Relaxed point defects in MgSiSe3 (Cmc21)

Each is one defect in a periodic cell, named by the atoms that it adds and removes. Nearby atoms may have rearranged, and its site needn't be the most stable one. Unless it was free, the lattice is the bulk crystal's, which may come from another functional.

One Se vacancy (Mg10Se29Si10, charge +2), relaxed in r2SCAN+rVV10:
49
Lattice="7.4329 0 -6.266 5.5747 10.2288 0 11.1493 0 6.266" pbc="T T T"
Se 9.283 4.411 -4.529
Se 7.416 1.235 -4.429
Se 11.152 1.257 -4.418
Se 10.97 8.058 -4.405
Se 14.827 8.101 -4.449
Si 5.573 2.398 -3.493
Si 9.28 2.371 -3.491
Si 13.016 2.415 -3.508
Mg 12.982 6.747 -3.162
Mg 9.451 6.503 -2.948
Se 7.427 5.805 -1.461
Se 14.941 5.841 -1.479
Se 18.564 5.888 -1.452
Se 9.279 2.135 -1.293
Se 5.559 2.151 -1.296
Se 13.029 2.176 -1.304
Se 16.728 2.219 -1.296
Se 11.284 5.777 -1.317
Se 9.297 8.936 -1.328
Se 13.031 9.004 -1.262
Se 16.693 9.224 -1.206
Se 20.487 9.202 -1.182
Si 18.58 8.021 -1.054
Si 7.43 7.833 -0.382
Si 11.18 7.841 -0.367
Si 14.887 7.814 -0.401
Mg 11.151 3.415 0.004
Mg 3.725 3.455 0.04
Mg 7.412 3.457 -0.014
Mg 14.864 3.54 -0.015
Mg 18.594 3.409 0.067
Se 5.578 4.441 1.712
Se 9.288 4.386 1.651
Se 12.997 4.419 1.693
Se 16.731 4.433 1.715
Se 7.438 1.248 1.848
Se 14.85 1.287 1.843
Se 11.168 8.09 1.849
Se 15.066 8.055 1.817
Se 11.171 1.251 1.866
Si 9.295 2.395 2.762
Si 13.012 2.422 2.789
Mg 9.249 6.641 2.924
Mg 13.09 6.694 2.935
Mg 16.57 6.515 3.311
Se 14.689 5.787 4.904
Se 13.011 2.171 4.989
Se 16.686 8.925 4.953
Si 14.844 7.797 5.926

One Se vacancy (Mg10Se29Si10, charge -2), relaxed in r2SCAN+rVV10:
49
Lattice="7.4329 0 -6.266 5.5747 10.2288 0 11.1493 0 6.266" pbc="T T T"
Se 9.336 4.396 -4.553
Se 11.152 8.087 -4.45
Se 14.855 8.09 -4.462
Se 11.307 1.26 -4.434
Si 5.778 2.158 -3.682
Si 9.11 2.153 -3.652
Si 13.027 2.421 -3.511
Mg 9.296 6.638 -3.223
Mg 13.01 6.699 -3.177
Se 18.579 5.859 -1.478
Se 5.547 2.235 -1.378
Se 7.446 5.795 -1.437
Se 11.154 5.805 -1.441
Se 14.861 5.817 -1.416
Se 9.345 2.198 -1.335
Se 13.049 2.239 -1.292
Se 9.29 8.969 -1.311
Se 13.005 8.998 -1.317
Se 16.72 9.002 -1.303
Se 20.453 8.998 -1.308
Se 16.76 2.255 -1.245
Si 7.438 7.807 -0.404
Si 11.155 7.823 -0.407
Si 14.862 7.838 -0.395
Si 18.588 7.853 -0.395
Mg 7.446 3.385 -0.079
Mg 3.749 3.451 0.049
Mg 11.127 3.48 -0.007
Mg 18.594 3.694 0.048
Mg 14.871 3.491 0.115
Se 5.633 4.446 1.691
Se 12.959 4.447 1.743
Se 16.721 4.417 1.719
Se 9.268 4.454 1.707
Se 11.152 8.047 1.799
Se 18.574 8.041 1.81
Se 14.876 8.078 1.811
Se 7.483 1.288 1.901
Se 11.102 1.308 1.89
Se 14.697 1.28 1.861
Si 9.29 2.449 2.803
Si 12.975 2.41 2.812
Mg 16.719 6.644 3.074
Mg 9.266 6.722 3.084
Mg 13.03 6.719 3.092
Se 14.866 5.804 4.843
Se 12.956 2.233 5.034
Se 16.723 8.969 4.956
Si 14.871 7.817 5.878

One Se vacancy (Mg10Se29Si10, charge -3, atomic moments summing to 0.4 μB), relaxed in r2SCAN+rVV10:
49
Lattice="7.4329 0 -6.266 5.5747 10.2288 0 11.1493 0 6.266" pbc="T T T"
Se 9.335 4.388 -4.546
Se 11.153 8.054 -4.455
Se 14.855 8.062 -4.466
Se 11.308 1.271 -4.429
Si 5.777 2.154 -3.679
Si 9.107 2.151 -3.644
Si 13.035 2.425 -3.512
Mg 9.296 6.647 -3.205
Mg 13.01 6.714 -3.152
Se 18.582 5.861 -1.476
Se 5.547 2.238 -1.374
Se 7.443 5.784 -1.435
Se 11.151 5.793 -1.436
Se 14.861 5.804 -1.413
Se 9.344 2.209 -1.328
Se 13.046 2.24 -1.292
Se 9.284 8.946 -1.317
Se 12.993 8.952 -1.298
Se 16.712 8.976 -1.299
Se 20.471 8.964 -1.285
Se 16.763 2.264 -1.249
Si 7.448 7.819 -0.422
Si 11.134 7.838 -0.427
Si 14.86 7.853 -0.418
Si 18.581 7.885 -0.42
Mg 7.443 3.412 -0.083
Mg 3.747 3.472 0.042
Mg 11.128 3.505 -0.011
Mg 18.596 3.725 0.031
Mg 14.87 3.512 0.105
Se 16.724 4.408 1.723
Se 5.627 4.45 1.697
Se 9.268 4.462 1.713
Se 12.962 4.454 1.747
Se 11.153 8.023 1.792
Se 18.58 8.012 1.802
Se 14.874 8.052 1.803
Se 7.486 1.286 1.889
Se 11.096 1.314 1.887
Se 14.695 1.283 1.855
Si 12.973 2.415 2.804
Si 9.284 2.456 2.798
Mg 9.268 6.744 3.109
Mg 13.033 6.742 3.118
Mg 16.721 6.654 3.086
Se 14.873 5.792 4.844
Se 12.954 2.241 5.027
Se 16.741 8.929 4.965
Si 14.883 7.83 5.858

One Mg vacancy (Mg9Se30Si10, charge -2), relaxed in r2SCAN+rVV10:
49
Lattice="7.4329 0 -6.266 5.5747 10.2288 0 11.1493 0 6.266" pbc="T T T"
Se 9.251 4.431 -4.564
Se 11.125 1.281 -4.42
Se 11.151 8.039 -4.447
Se 14.891 8.012 -4.444
Se 7.436 1.166 -4.275
Si 5.616 2.446 -3.532
Si 12.989 2.428 -3.53
Si 9.241 2.453 -3.528
Mg 9.287 6.648 -3.194
Mg 13.01 6.69 -3.164
Se 7.435 5.795 -1.429
Se 11.15 5.799 -1.429
Se 14.859 5.799 -1.434
Se 18.587 5.764 -1.373
Se 5.53 2.228 -1.305
Se 9.31 2.22 -1.303
Se 13.055 2.226 -1.326
Se 16.853 2.264 -1.329
Se 9.286 8.969 -1.296
Se 13.006 8.959 -1.292
Se 16.714 8.974 -1.285
Se 20.449 8.99 -1.283
Si 7.432 7.808 -0.385
Si 11.147 7.812 -0.381
Si 14.873 7.808 -0.376
Si 18.59 7.772 -0.406
Mg 3.595 3.493 -0.034
Mg 7.418 3.492 -0.017
Mg 11.171 3.505 0.012
Mg 15 3.494 -0.003
Se 5.538 4.443 1.674
Se 9.276 4.434 1.689
Se 13.052 4.422 1.669
Se 16.793 4.432 1.708
Se 7.404 1.296 1.807
Se 11.165 1.297 1.791
Se 14.911 1.28 1.799
Se 11.146 8.045 1.822
Se 14.843 8.018 1.83
Se 18.578 8.051 1.812
Si 9.3 2.413 2.789
Si 13.05 2.407 2.784
Mg 12.96 6.646 3.145
Mg 16.72 6.646 3.077
Mg 9.343 6.659 3.16
Se 14.872 5.81 4.841
Se 12.885 2.259 4.935
Se 16.733 8.983 4.973
Si 14.871 7.826 5.873

One Mg vacancy (Mg9Se30Si10, charge -1, atomic moments summing to 0.6 μB), relaxed in r2SCAN+rVV10:
49
Lattice="7.4329 0 -6.266 5.5747 10.2288 0 11.1493 0 6.266" pbc="T T T"
Se 9.2 4.416 -4.557
Se 11.133 1.272 -4.393
Se 11.148 8.035 -4.443
Se 14.892 8.017 -4.443
Se 7.417 1.146 -4.247
Si 5.601 2.439 -3.506
Si 9.233 2.441 -3.514
Si 13.004 2.436 -3.522
Mg 9.284 6.652 -3.193
Mg 13.017 6.71 -3.159
Se 17.032 2.221 -1.352
Se 7.437 5.779 -1.429
Se 11.152 5.806 -1.441
Se 14.87 5.802 -1.437
Se 18.589 5.778 -1.373
Se 5.431 2.221 -1.281
Se 9.304 2.22 -1.289
Se 13.139 2.246 -1.311
Se 9.284 8.96 -1.308
Se 13.01 8.964 -1.29
Se 16.72 8.978 -1.279
Se 20.456 8.989 -1.286
Si 7.443 7.792 -0.382
Si 11.149 7.817 -0.38
Si 14.875 7.814 -0.372
Si 18.593 7.786 -0.396
Mg 3.541 3.549 0.018
Mg 7.389 3.492 -0.025
Mg 11.186 3.538 -0.037
Mg 15.061 3.555 0.008
Se 11.158 1.266 1.709
Se 5.541 4.442 1.683
Se 9.284 4.439 1.684
Se 13.046 4.438 1.666
Se 16.807 4.418 1.725
Se 14.883 1.269 1.837
Se 14.851 8.015 1.834
Se 11.153 8.06 1.821
Se 18.577 8.052 1.82
Se 7.44 1.268 1.851
Si 9.339 2.409 2.71
Si 12.989 2.405 2.688
Mg 16.723 6.652 3.087
Mg 9.349 6.692 3.164
Mg 12.96 6.682 3.158
Se 14.868 5.795 4.839
Se 12.747 2.208 4.896
Se 16.731 8.94 4.973
Si 14.861 7.811 5.883

One Si vacancy (Mg10Se30Si9, charge -4), relaxed in r2SCAN+rVV10:
49
Lattice="7.4329 0 -6.266 5.5747 10.2288 0 11.1493 0 6.266" pbc="T T T"
Se 9.332 4.385 -4.549
Se 11.042 7.98 -4.457
Se 7.422 1.213 -4.413
Se 11.16 1.188 -4.41
Si 5.588 2.42 -3.506
Si 9.301 2.366 -3.52
Si 13.011 2.428 -3.54
Mg 13.12 6.93 -3.227
Mg 9.254 6.793 -2.871
Se 7.467 5.681 -1.529
Se 14.901 5.745 -1.414
Se 11.306 5.812 -1.439
Se 18.505 5.785 -1.439
Se 9.541 9 -1.375
Se 5.57 2.142 -1.306
Se 9.318 2.117 -1.308
Se 13.009 2.208 -1.317
Se 16.723 2.24 -1.326
Se 20.333 8.897 -1.274
Se 13.11 8.947 -1.227
Se 16.719 8.93 -1.237
Si 14.887 7.748 -0.359
Si 11.152 7.882 -0.432
Si 18.541 7.784 -0.327
Mg 7.435 3.632 -0.192
Mg 11.126 3.588 -0.059
Mg 3.736 3.516 -0.004
Mg 14.87 3.551 0.004
Mg 18.591 3.562 0.002
Se 5.611 4.429 1.695
Se 9.27 4.442 1.673
Se 12.986 4.426 1.725
Se 16.709 4.431 1.722
Se 7.425 7.986 1.698
Se 11.152 1.268 1.827
Se 14.854 1.274 1.829
Se 14.931 7.941 1.847
Se 11.211 7.996 1.815
Se 7.445 1.244 1.864
Se 18.566 8.01 1.862
Si 9.285 2.449 2.729
Si 12.998 2.405 2.758
Mg 9.155 6.896 3.02
Mg 13.005 6.74 3.169
Mg 16.803 6.775 3.424
Se 14.777 5.752 4.868
Se 16.441 8.996 4.867
Se 12.995 2.158 4.959
Si 14.875 7.847 5.857

One Si vacancy (Mg10Se30Si9, charge -3, atomic moments summing to 0.6 μB), loosely relaxed in r2SCAN+rVV10:
49
Lattice="7.4329 0 -6.266 5.5747 10.2288 0 11.1493 0 6.266" pbc="T T T"
Se 9.294 4.452 -4.494
Se 11.072 8.007 -4.462
Se 11.119 1.221 -4.421
Se 7.43 1.25 -4.425
Si 5.589 2.43 -3.49
Si 9.286 2.419 -3.505
Si 13.007 2.365 -3.511
Mg 13.085 6.811 -3.268
Mg 9.257 6.866 -2.852
Se 14.898 5.727 -1.455
Se 18.515 5.762 -1.461
Se 11.273 5.813 -1.444
Se 9.597 9.075 -1.404
Se 5.589 2.212 -1.289
Se 9.299 2.17 -1.297
Se 13.004 2.165 -1.293
Se 16.721 2.212 -1.284
Se 13.156 8.916 -1.321
Se 16.711 8.896 -1.295
Se 20.312 8.906 -1.276
Se 7.464 5.951 -1.203
Si 11.178 7.902 -0.472
Si 14.895 7.725 -0.384
Si 18.539 7.756 -0.354
Mg 7.443 3.674 -0.147
Mg 3.705 3.547 0.005
Mg 14.876 3.55 0.009
Mg 11.148 3.575 -0.047
Mg 18.586 3.566 0.016
Se 7.424 7.682 1.401
Se 5.589 4.366 1.718
Se 9.293 4.379 1.704
Se 12.997 4.429 1.721
Se 14.868 1.282 1.845
Se 16.73 4.457 1.772
Se 11.207 8.023 1.779
Se 14.922 7.952 1.816
Se 18.555 7.98 1.849
Se 7.444 1.196 1.886
Se 11.167 1.248 1.853
Si 9.29 2.388 2.768
Si 13.006 2.414 2.773
Mg 9.201 6.798 2.975
Mg 13.003 6.752 3.147
Mg 16.788 6.814 3.447
Se 16.398 9.04 4.837
Se 14.782 5.771 4.863
Se 12.998 2.169 4.978
Si 14.854 7.87 5.847

One interstitial Se atom (Mg10Se31Si10, charge -2), loosely relaxed in r2SCAN+rVV10:
51
Lattice="7.4329 0 -6.266 5.5747 10.2288 0 11.1493 0 6.266" pbc="T T T"
Se 11.186 1.327 -4.553
Se 9.206 4.411 -4.648
Se 7.442 1.223 -4.528
Se 11.195 7.914 -4.425
Se 14.882 7.946 -4.375
Si 9.35 2.358 -3.661
Si 5.598 2.384 -3.619
Si 13.281 2.651 -3.495
Mg 9.293 6.632 -3.173
Mg 13.172 6.472 -3.093
Se 14.989 4.135 -2.515
Se 7.394 5.741 -1.498
Se 11.203 5.807 -1.487
Se 18.485 5.824 -1.488
Se 16.946 1.733 -1.379
Se 12.928 1.79 -1.435
Se 5.578 2.228 -1.42
Se 9.31 2.184 -1.449
Se 9.237 8.883 -1.281
Se 20.384 8.95 -1.215
Se 16.726 9.234 -1.151
Se 12.849 9.259 -1.175
Se 14.772 6.32 -0.825
Si 11.168 7.833 -0.375
Si 18.463 7.85 -0.384
Si 7.421 7.699 -0.334
Mg 14.932 3.041 -0.169
Mg 11.344 3.347 -0.162
Mg 3.635 3.431 -0.114
Mg 18.526 3.444 -0.123
Mg 7.477 3.497 -0.097
Si 14.791 8.367 -0.114
Se 9.579 4.368 1.364
Se 5.397 4.469 1.416
Se 13.176 4.391 1.572
Se 16.682 4.375 1.555
Se 7.459 1.33 1.69
Se 14.893 1.153 1.837
Se 11.217 1.303 1.755
Se 11.037 7.915 1.837
Se 18.546 7.949 1.836
Se 14.813 8.477 2.125
Si 13.01 2.4 2.644
Si 9.159 2.562 2.79
Mg 12.998 6.739 3.017
Mg 16.617 6.716 3.041
Mg 9.103 6.335 3.084
Se 14.792 5.786 4.752
Se 13 2.169 4.858
Se 16.742 8.885 5.043
Si 14.828 7.763 5.902

One interstitial Se atom (Mg10Se31Si10, charge -1, atomic moments summing to 0.7 μB), relaxed in r2SCAN+rVV10:
51
Lattice="7.4329 0 -6.266 5.5747 10.2288 0 11.1493 0 6.266" pbc="T T T"
Se 9.21 4.43 -4.641
Se 7.448 1.217 -4.471
Se 11.131 1.31 -4.545
Se 11.174 7.973 -4.472
Se 14.875 7.992 -4.442
Si 5.604 2.372 -3.558
Si 9.314 2.406 -3.609
Si 13.103 2.525 -3.596
Mg 9.305 6.654 -3.187
Mg 13.089 6.638 -3.123
Se 14.786 3.843 -2.418
Se 7.427 5.74 -1.498
Se 11.197 5.797 -1.47
Se 18.553 5.808 -1.488
Se 12.875 1.835 -1.414
Se 5.585 2.217 -1.362
Se 9.31 2.219 -1.392
Se 16.967 1.671 -1.297
Se 9.266 8.906 -1.313
Se 20.431 8.953 -1.273
Se 12.887 9.188 -1.287
Se 16.803 9.198 -1.256
Se 14.874 6.267 -1.063
Si 7.439 7.72 -0.387
Si 11.172 7.834 -0.409
Si 18.548 7.835 -0.411
Si 14.847 8.305 -0.237
Mg 11.252 3.424 -0.056
Mg 18.533 3.435 -0.095
Mg 3.637 3.493 -0.138
Mg 14.997 2.984 -0.003
Mg 7.458 3.531 -0.032
Se 5.379 4.482 1.456
Se 9.449 4.407 1.605
Se 13.159 4.373 1.564
Se 16.695 4.362 1.596
Se 7.42 1.27 1.681
Se 11.169 1.314 1.772
Se 11.107 7.992 1.804
Se 18.57 7.984 1.804
Se 14.883 1.128 1.902
Se 14.842 8.392 1.991
Si 12.986 2.386 2.669
Si 9.088 2.469 2.885
Mg 13.017 6.719 2.995
Mg 16.668 6.722 3.026
Mg 9.212 6.617 3.132
Se 14.831 5.8 4.714
Se 12.998 2.183 4.881
Se 16.769 8.902 4.979
Si 14.871 7.78 5.852

One interstitial Mg atom (Mg11Se30Si10, charge +2), loosely relaxed in r2SCAN+rVV10:
51
Lattice="7.4329 0 -6.266 5.5747 10.2288 0 11.1493 0 6.266" pbc="T T T"
Se 9.282 4.491 -4.605
Se 11.143 1.505 -4.526
Se 7.437 1.283 -4.443
Se 14.863 7.82 -4.434
Se 11.175 8.12 -4.409
Mg 16.709 9.385 -3.734
Si 5.565 2.424 -3.514
Si 9.197 2.522 -3.502
Si 13.106 2.496 -3.505
Mg 9.288 6.743 -3.217
Mg 12.916 6.667 -3.074
Se 7.452 5.824 -1.483
Se 11.078 5.78 -1.426
Se 14.82 5.783 -1.384
Se 18.62 5.812 -1.379
Se 13.02 2.135 -1.331
Se 16.717 2.138 -1.315
Se 5.56 2.188 -1.31
Se 9.3 2.155 -1.332
Se 12.972 8.973 -1.27
Se 20.469 8.996 -1.306
Se 9.292 9.056 -1.164
Se 16.709 9.05 -1.136
Si 7.427 7.818 -0.441
Si 11.125 7.792 -0.416
Si 18.656 7.843 -0.358
Si 14.807 7.8 -0.344
Mg 7.419 3.502 -0.065
Mg 3.709 3.628 -0.131
Mg 11.188 3.453 -0.014
Mg 14.871 3.454 0.026
Mg 18.557 3.483 -0.017
Se 9.293 4.293 1.639
Se 13.001 4.41 1.715
Se 16.716 4.436 1.695
Se 5.592 4.479 1.683
Se 7.4 1.229 1.804
Se 11.172 1.201 1.834
Se 14.872 1.251 1.848
Se 11.146 7.83 1.849
Se 14.836 8.085 1.845
Se 18.591 8.139 1.832
Si 9.302 2.304 2.747
Si 13.005 2.389 2.761
Mg 16.749 6.744 3.059
Mg 9.286 6.297 3.162
Mg 13.094 6.639 3.191
Se 14.954 5.872 4.85
Se 13.009 2.192 4.967
Se 16.756 9.052 5.014
Si 14.904 7.883 5.918

One interstitial Mg atom (Mg11Se30Si10, charge +1, atomic moments summing to 0.5 μB), relaxed in r2SCAN+rVV10:
51
Lattice="7.4329 0 -6.266 5.5747 10.2288 0 11.1493 0 6.266" pbc="T T T"
Se 9.283 4.49 -4.596
Se 11.146 1.492 -4.525
Se 7.428 1.298 -4.43
Se 14.858 7.807 -4.434
Se 11.183 8.083 -4.418
Mg 16.708 9.366 -3.725
Si 5.547 2.427 -3.513
Si 9.204 2.518 -3.501
Si 13.104 2.493 -3.502
Mg 9.285 6.75 -3.197
Mg 12.918 6.674 -3.048
Se 7.438 5.816 -1.477
Se 11.068 5.773 -1.419
Se 14.81 5.774 -1.375
Se 18.646 5.812 -1.373
Se 13.018 2.137 -1.326
Se 5.561 2.194 -1.308
Se 9.294 2.162 -1.328
Se 16.72 2.156 -1.313
Se 12.927 8.945 -1.258
Se 20.528 8.99 -1.304
Se 9.258 9.037 -1.179
Se 16.725 8.979 -1.163
Si 7.424 7.823 -0.444
Si 11.081 7.81 -0.431
Si 14.781 7.836 -0.391
Si 18.7 7.881 -0.397
Mg 7.419 3.52 -0.061
Mg 3.712 3.635 -0.122
Mg 11.184 3.469 -0.016
Mg 14.866 3.473 0.02
Mg 18.564 3.506 -0.022
Se 9.295 4.309 1.654
Se 13.002 4.416 1.719
Se 16.718 4.437 1.696
Se 5.592 4.479 1.693
Se 7.406 1.235 1.814
Se 11.179 1.207 1.837
Se 14.865 1.245 1.839
Se 11.138 7.815 1.84
Se 14.827 8.059 1.819
Se 18.607 8.109 1.813
Si 9.309 2.314 2.747
Si 13.012 2.395 2.762
Mg 16.747 6.761 3.058
Mg 9.291 6.317 3.205
Mg 13.098 6.661 3.2
Se 14.96 5.858 4.846
Se 13.013 2.199 4.969
Se 16.763 9.018 5.022
Si 14.918 7.885 5.899

One interstitial Si atom (Mg10Se30Si11, charge +4), relaxed in r2SCAN+rVV10:
51
Lattice="7.4329 0 -6.266 5.5747 10.2288 0 11.1493 0 6.266" pbc="T T T"
Se 9.329 4.517 -4.599
Se 11.136 1.329 -4.475
Se 12.917 4.469 -4.521
Se 7.456 1.285 -4.357
Se 11.243 8.189 -4.423
Si 13.006 2.311 -3.487
Si 9.299 2.512 -3.542
Mg 9.402 6.82 -3.265
Mg 12.823 6.694 -2.995
Mg 16.884 6.854 -2.887
Se 14.843 5.865 -1.451
Se 5.604 2.638 -1.359
Se 13.041 2.155 -1.306
Se 16.714 2.158 -1.289
Se 9.318 2.571 -1.329
Se 7.415 5.761 -1.312
Se 11.021 5.86 -1.331
Se 18.669 5.855 -1.341
Se 12.984 8.907 -1.33
Se 9.293 9.118 -1.312
Se 16.754 9.029 -1.218
Se 20.431 9.062 -1.199
Mg 7.427 1.136 -0.622
Si 7.403 7.988 -0.614
Si 14.924 7.85 -0.333
Si 11.044 7.871 -0.296
Si 18.634 7.864 -0.269
Mg 18.6 3.524 -0.052
Mg 3.564 3.572 -0.135
Mg 11.288 3.539 0.001
Mg 14.869 3.555 -0.01
Si 7.452 5.33 0.945
Se 16.752 4.479 1.612
Se 13.003 4.499 1.749
Se 7.436 7.543 1.675
Se 11.151 1.348 1.78
Se 14.868 1.294 1.821
Se 9.39 4.513 1.828
Se 14.798 8.199 1.836
Se 11.114 8.217 1.878
Se 7.436 1.116 1.995
Se 18.557 8.09 1.958
Si 16.704 2.483 2.689
Si 9.302 2.323 2.799
Si 13.037 2.458 2.77
Mg 16.58 6.736 2.977
Mg 12.995 6.816 3.161
Se 14.907 5.904 4.83
Se 12.976 2.112 4.957
Se 16.701 9.135 4.952
Si 14.877 7.903 5.9

One interstitial Si atom (Mg10Se30Si11, charge +3, atomic moments summing to 0.6 μB), loosely relaxed in r2SCAN+rVV10:
51
Lattice="7.4329 0 -6.266 5.5747 10.2288 0 11.1493 0 6.266" pbc="T T T"
Se 9.294 4.52 -4.611
Se 11.089 1.277 -4.4
Se 12.86 4.422 -4.401
Se 11.241 8.194 -4.416
Se 7.445 1.295 -4.316
Si 9.285 2.532 -3.521
Si 12.955 2.314 -3.44
Mg 9.375 6.839 -3.273
Mg 12.86 6.701 -3.024
Mg 16.826 6.848 -2.94
Se 7.431 5.896 -1.648
Se 14.834 5.864 -1.43
Se 18.645 5.89 -1.358
Se 13.008 2.131 -1.25
Se 5.628 2.684 -1.335
Se 9.279 2.665 -1.302
Se 11.038 5.879 -1.319
Se 12.99 8.922 -1.313
Se 16.719 9.04 -1.273
Se 9.301 9.173 -1.28
Se 16.719 2.13 -1.249
Se 20.454 9.081 -1.24
Si 7.413 7.963 -0.679
Mg 7.437 1.155 -0.58
Si 11.029 7.886 -0.298
Si 14.926 7.851 -0.333
Si 18.631 7.915 -0.319
Mg 3.602 3.594 -0.058
Mg 18.586 3.551 -0.059
Mg 14.861 3.534 -0.015
Mg 11.27 3.553 0.076
Si 7.459 4.964 0.673
Se 7.436 7.251 1.508
Se 16.729 4.493 1.601
Se 11.183 1.304 1.835
Se 13.039 4.492 1.771
Se 14.81 8.195 1.84
Se 14.887 1.29 1.868
Se 9.432 4.469 1.938
Se 11.117 8.206 1.881
Se 18.567 8.169 1.883
Se 7.43 1.152 2.028
Si 16.708 2.516 2.711
Si 9.342 2.331 2.833
Si 13.05 2.454 2.795
Mg 16.631 6.769 2.983
Mg 13.003 6.812 3.169
Se 14.921 5.92 4.856
Se 13 2.154 4.989
Se 16.709 9.187 4.995
Si 14.894 7.927 5.9

Se in place of one Mg atom (Mg9Se31Si10, charge +2), relaxed in r2SCAN+rVV10:
50
Lattice="7.4329 0 -6.266 5.5747 10.2288 0 11.1493 0 6.266" pbc="T T T"
Se 7.421 1.335 -4.554
Se 9.329 4.455 -4.597
Se 11.175 1.264 -4.471
Se 11.139 8.078 -4.449
Se 14.833 8.11 -4.437
Si 5.522 2.422 -3.524
Si 9.354 2.414 -3.537
Si 13.03 2.409 -3.506
Mg 12.995 6.751 -3.153
Mg 9.287 6.789 -3.111
Se 11.151 5.79 -1.458
Se 14.858 5.797 -1.45
Se 9.282 2.128 -1.355
Se 7.438 5.804 -1.434
Se 18.579 5.751 -1.435
Se 5.585 2.128 -1.337
Se 13.024 2.108 -1.305
Se 16.689 2.175 -1.305
Se 16.75 8.911 -1.332
Se 20.429 8.902 -1.331
Se 9.291 8.969 -1.271
Se 12.994 8.966 -1.275
Si 7.427 7.82 -0.367
Si 11.147 7.791 -0.365
Si 14.867 7.81 -0.387
Si 18.585 7.812 -0.338
Mg 11.153 3.504 -0.087
Mg 3.799 3.547 -0.011
Mg 7.437 3.523 -0.05
Se 18.587 3.477 -0.045
Mg 14.791 3.568 -0.046
Se 5.605 4.431 1.723
Se 9.305 4.43 1.665
Se 12.98 4.449 1.695
Se 16.682 4.453 1.672
Se 11.139 1.228 1.85
Se 14.892 8.077 1.81
Se 18.586 8.093 1.844
Se 7.448 1.224 1.868
Se 14.823 1.237 1.873
Se 11.149 8.004 1.852
Si 9.299 2.424 2.688
Si 12.965 2.429 2.695
Mg 9.218 6.722 3.065
Mg 13.072 6.735 3.087
Mg 16.741 6.784 3.148
Se 14.883 5.781 4.817
Se 13.03 2.17 4.963
Se 16.714 8.966 4.963
Si 14.876 7.796 5.889

Se in place of one Mg atom (Mg9Se31Si10, charge -2), loosely relaxed in r2SCAN+rVV10:
50
Lattice="7.4329 0 -6.266 5.5747 10.2288 0 11.1493 0 6.266" pbc="T T T"
Se 9.249 4.456 -4.553
Se 11.104 1.332 -4.405
Se 14.889 8.028 -4.392
Se 11.134 8.071 -4.4
Se 7.491 1.169 -4.197
Si 5.697 2.499 -3.566
Si 9.251 2.482 -3.484
Si 12.946 2.46 -3.511
Mg 9.275 6.668 -3.169
Mg 12.985 6.75 -3.101
Mg 16.771 6.686 -3.019
Se 16.21 1.991 -1.499
Se 7.422 5.843 -1.404
Se 11.14 5.801 -1.384
Se 14.836 5.846 -1.392
Se 5.607 2.344 -1.331
Se 9.301 2.274 -1.257
Se 12.952 2.255 -1.301
Se 18.558 5.816 -1.252
Se 9.315 8.968 -1.235
Se 12.976 8.972 -1.221
Se 20.445 9.003 -1.249
Se 16.664 9.051 -1.232
Si 7.434 7.845 -0.336
Si 11.137 7.795 -0.312
Si 14.864 7.859 -0.317
Si 18.555 7.858 -0.33
Mg 7.43 3.583 0.011
Mg 11.141 3.528 0.086
Mg 3.687 3.615 0.074
Mg 14.923 3.638 0.081
Se 7.265 1.328 1.689
Se 15.062 1.321 1.669
Se 5.568 4.508 1.745
Se 16.831 4.489 1.661
Se 11.15 1.273 1.837
Se 13.03 4.418 1.76
Se 9.274 4.454 1.754
Se 11.138 8.028 1.893
Se 14.814 8.021 1.893
Se 18.573 8.151 1.891
Si 13.159 2.305 2.63
Si 9.189 2.351 2.635
Mg 16.728 6.671 3.08
Mg 12.934 6.659 3.248
Se 13.536 1.921 4.772
Se 14.885 5.839 4.879
Se 11.177 2.661 5.038
Se 16.731 9.021 5.042
Si 14.862 7.863 5.92

Se in place of one Mg atom (Mg9Se31Si10, charge +1, atomic moments summing to 0.7 μB), loosely relaxed in r2SCAN+rVV10:
50
Lattice="7.4329 0 -6.266 5.5747 10.2288 0 11.1493 0 6.266" pbc="T T T"
Se 9.241 4.363 -4.606
Se 11.14 8.03 -4.462
Se 14.856 8.069 -4.474
Se 11.165 1.247 -4.416
Se 7.419 1.08 -4.238
Si 5.572 2.362 -3.487
Si 9.29 2.357 -3.497
Si 13.014 2.421 -3.499
Mg 9.27 6.722 -3.186
Mg 13.016 6.739 -3.152
Se 7.43 5.79 -1.462
Se 11.148 5.81 -1.464
Se 18.589 5.935 -1.481
Se 14.882 5.828 -1.437
Se 16.683 2.079 -1.325
Se 5.525 2.184 -1.276
Se 9.306 2.203 -1.288
Se 13.049 2.173 -1.291
Se 9.285 8.958 -1.331
Se 13.006 8.982 -1.311
Se 16.694 9.044 -1.314
Se 20.473 9.027 -1.306
Si 7.436 7.81 -0.41
Si 11.151 7.826 -0.404
Si 14.873 7.85 -0.39
Si 18.577 7.919 -0.402
Se 18.593 3.257 -0.2
Mg 11.17 3.559 -0.051
Mg 7.421 3.535 -0.031
Mg 3.724 3.568 0.022
Mg 14.854 3.582 -0.006
Se 5.581 4.44 1.725
Se 16.762 4.358 1.662
Se 9.3 4.459 1.702
Se 13.003 4.451 1.725
Se 11.144 1.252 1.819
Se 11.15 8.077 1.796
Se 14.884 8.073 1.815
Se 18.576 8.089 1.81
Se 7.439 1.248 1.855
Se 14.839 1.219 1.876
Si 9.298 2.433 2.68
Si 12.989 2.412 2.693
Mg 16.734 6.719 3.084
Mg 9.281 6.788 3.105
Mg 13.021 6.793 3.105
Se 14.863 5.8 4.807
Se 16.723 8.954 4.941
Se 13.044 2.049 4.951
Si 14.868 7.818 5.865
